Tetragonal Cd2SePo from first principles

This crystal was built from Cd2SPo (I-42d; itself a constructed crystal) by replacing S by Se.

How was it computed?
HSE06: hybrid DFT (our DFT code), gave the structure
r2SCAN: meta-GGA DFT (our DFT code), relaxed for itself
PET-MAD-S 1.6: machine-learned potential, relaxed for itself

Computing times, on virtual CPUs of a shared AMD EPYC server
Method | k-points | One run
HSE06 (our DFT code) | 5×5×5 | 73 s on 12 CPUs
r2SCAN (our DFT code) | 5×5×5 | 1.7 min on 1 CPU
Hartree-Fock (VASP) | 3×3×3 | not given
PET-MAD-S 1.6 | n/a | under 1 s on 1 CPU
One run is the wall time to compute the 8-atom cell from scratch, at fixed geometry with those k-points, plus any analysis of its bands, orbitals and charges, which differs between methods.

Spin-orbit coupling splits the 6p bands of Po by 2 eV or more, so the gaps, masses and densities of states of a method without it are rough.

Where are the atoms?
The crystal is tetragonal (I-42d). Its primitive cell in extended XYZ format, in Å:
8
Lattice="-3.2276 3.2276 6.4148 3.2276 -3.2276 6.4148 3.2276 3.2276 -6.4148" pbc="T T T"
Se 3.228 0 3.207
Se 0 0 6.415
Cd 1.614 1.412 4.811
Cd 4.64 1.614 1.604
Cd 1.614 1.815 -1.604
Cd -1.412 1.614 8.019
Po 0 3.228 3.207
Po 0 0 0

What does the calculation predict?
Band gap (eV): HSE06 gives 0.61, r2SCAN gives 0.32
Formation energy (eV/atom): HSE06 gives −0.578, r2SCAN gives −0.548, PET-MAD-S 1.6 gives −0.556
Volume per atom (Å³): HSE06 gives 33.41, r2SCAN gives 33.31, PET-MAD-S 1.6 gives 33.21
Bulk modulus (GPa): PET-MAD-S 1.6 gives 41
Harmonic-mean electron mass (m_e): r2SCAN gives 0.034

Hartree-Fock typically makes a semiconductor's gap 5.9 eV too wide. Hartree-Fock in the program VASP disagrees on the band gap, giving 5.99 eV. VdW-DF2 in the program VASP disagrees on the volume per atom, giving 37.41 Å³.

What is known of its stability?
At 0 K, HSE06 finds no imaginary vibration at the zone centre.